Relaxed structures: GaAs0.6875Sb0.3125/In0.5Ga0.5As on In0.25Al0.75As(001)

Each layer is strained to the substrate's lattice, and an alloy is one quasirandom cell.

A superlattice of the two layers (As42Ga36In12Sb6), relaxed in r2SCAN:
96
Lattice="8.1614 0 0 0 8.1614 0 0 0 35.3366" pbc="T T T"
Ga 0.061 8.144 0.715
Ga 4.014 8.14 0.72
Ga 8.15 4.101 0.826
Ga 4.092 4.1 0.857
As 2.036 4.106 2.229
As 2.039 8.136 2.164
Sb 6.118 8.156 2.241
As 6.125 4.089 2.271
Ga 2.037 2.019 3.578
Ga 2.046 6.144 3.63
Ga 6.122 2.123 3.726
Ga 6.115 6.04 3.749
As 0.041 2.037 5.045
As 4.038 2.039 5.047
As 0.036 6.126 5.067
As 4.045 6.123 5.105
Ga 0.1 4.077 6.417
Ga 0.011 0.006 6.473
Ga 4.072 0.029 6.505
Ga 3.976 4.054 6.453
As 2.022 0.02 7.907
As 6.143 0.034 7.902
As 2.019 4.056 7.906
Sb 6.137 4.064 7.924
Ga 1.964 2.048 9.346
Ga 2.035 6.108 9.251
Ga 6.124 6.237 9.363
Ga 6.225 1.945 9.457
As 0.05 2.035 10.909
Sb 4.056 2.022 10.905
Sb 0.039 6.128 10.906
Sb 4.04 6.13 10.903
Ga 0.123 0.094 12.403
Ga 0.008 3.992 12.435
Ga 3.944 0 12.5
Ga 4.083 4.069 12.497
Sb 6.139 0.015 13.893
As 2.042 4.051 13.88
As 6.127 4.051 13.87
As 2.009 0.026 13.971
Ga 6.132 6.012 15.342
Ga 2.03 6.085 15.296
Ga 2.054 2.074 15.371
Ga 6.107 2.136 15.394
As 8.154 2.143 16.745
As 0.01 6.017 16.703
As 4.073 6.096 16.722
As 4.088 2.059 16.804
Ga 0 4.098 18.204
Ga 4.075 4.105 18.187
Ga 4.1 8.13 18.159
In 8.137 8.145 18.221
As 2.044 4.087 19.559
As 6.11 4.161 19.602
As 2.162 8.16 19.636
As 5.993 8.069 19.719
In 2.093 2.072 21.204
In 6.075 2.074 21.193
In 2.079 6.094 21.208
Ga 6.074 6.076 21.154
As 8.039 6.121 22.608
As 0.001 2.03 22.736
As 4.198 6.016 22.741
As 4.088 2.146 22.875
Ga 4.123 4.123 24.3
In 8.123 4.117 24.278
In 4.119 8.122 24.299
In 8.112 8.115 24.291
As 2.142 4.188 25.734
As 6.021 4.085 25.85
As 2.034 8.052 25.852
As 6.116 0.005 25.968
In 2.076 2.076 27.286
Ga 6.079 2.078 27.3
Ga 2.079 6.082 27.28
Ga 6.088 6.092 27.286
As 8.16 6.017 28.615
As 8.052 2.149 28.726
As 4.089 6.12 28.736
As 4.186 2.036 28.85
Ga 4.123 4.116 30.181
Ga 8.11 4.122 30.157
Ga 4.123 8.121 30.204
In 8.127 8.128 30.159
As 2.03 4.088 31.466
As 2.13 0.001 31.604
As 6.122 4.193 31.643
As 6.04 8.048 31.735
In 2.059 2.099 33.137
In 2.051 6.071 33.143
In 6.104 2.065 33.178
Ga 6.105 6.095 33.216
As 4.144 6.075 34.706
As 8.093 6.094 34.679
As 0.018 2.07 34.757
As 4.063 2.082 34.791
